Relaxed crystal structures

CuAl4As3Se2 (I-4m2), relaxed in r2SCAN:
{"group": "I-4m2", "cell": {"a": 3.984, "c": 28.185}, "sites": [["Cu", "2a", 0, 0, 0], ["Se", "4f", 0, 0.5, 0.0486], ["Al", "4e", 0, 0, 0.4016], ["As", "4f", 0, 0.5, 0.6486], ["Al", "4e", 0, 0, 0.1993], ["As", "2c", 0, 0.5, 0.25]]}

CuAl4Sb3Te2 (I-4m2), relaxed in r2SCAN:
{"group": "I-4m2", "cell": {"a": 4.328, "c": 30.583}, "sites": [["Cu", "2a", 0, 0, 0], ["Te", "4f", 0, 0.5, 0.0463], ["Al", "4e", 0, 0, 0.4023], ["Sb", "4f", 0, 0.5, 0.6482], ["Al", "4e", 0, 0, 0.1991], ["Sb", "2c", 0, 0.5, 0.25]]}

CuAl2SbTe2 (I-4m2), relaxed in r2SCAN:
{"group": "I-4m2", "cell": {"a": 4.294, "c": 18.292}, "sites": [["Cu", "2a", 0, 0, 0], ["Te", "4f", 0, 0.5, 0.0783], ["Al", "4e", 0, 0, 0.3351], ["Sb", "2d", 0, 0.5, 0.75]]}

CuAlTe2 (P-4m2), relaxed in r2SCAN:
{"group": "P-4m2", "cell": {"a": 4.247, "c": 6.071}, "sites": [["Cu", "1a", 0, 0, 0], ["Al", "1c", 0.5, 0.5, 0.5], ["Te", "2g", 0, 0.5, 0.2389]]}

CuAlSi2As4 (I-42m), relaxed in r2SCAN:
{"group": "I-42m", "cell": {"a": 5.479, "c": 11.23}, "sites": [["Cu", "2a", 0, 0, 0], ["Al", "2b", 0, 0, 0.5], ["Si", "4d", 0, 0.5, 0.25], ["As", "8i", 0.2425, 0.2425, 0.1244]]}
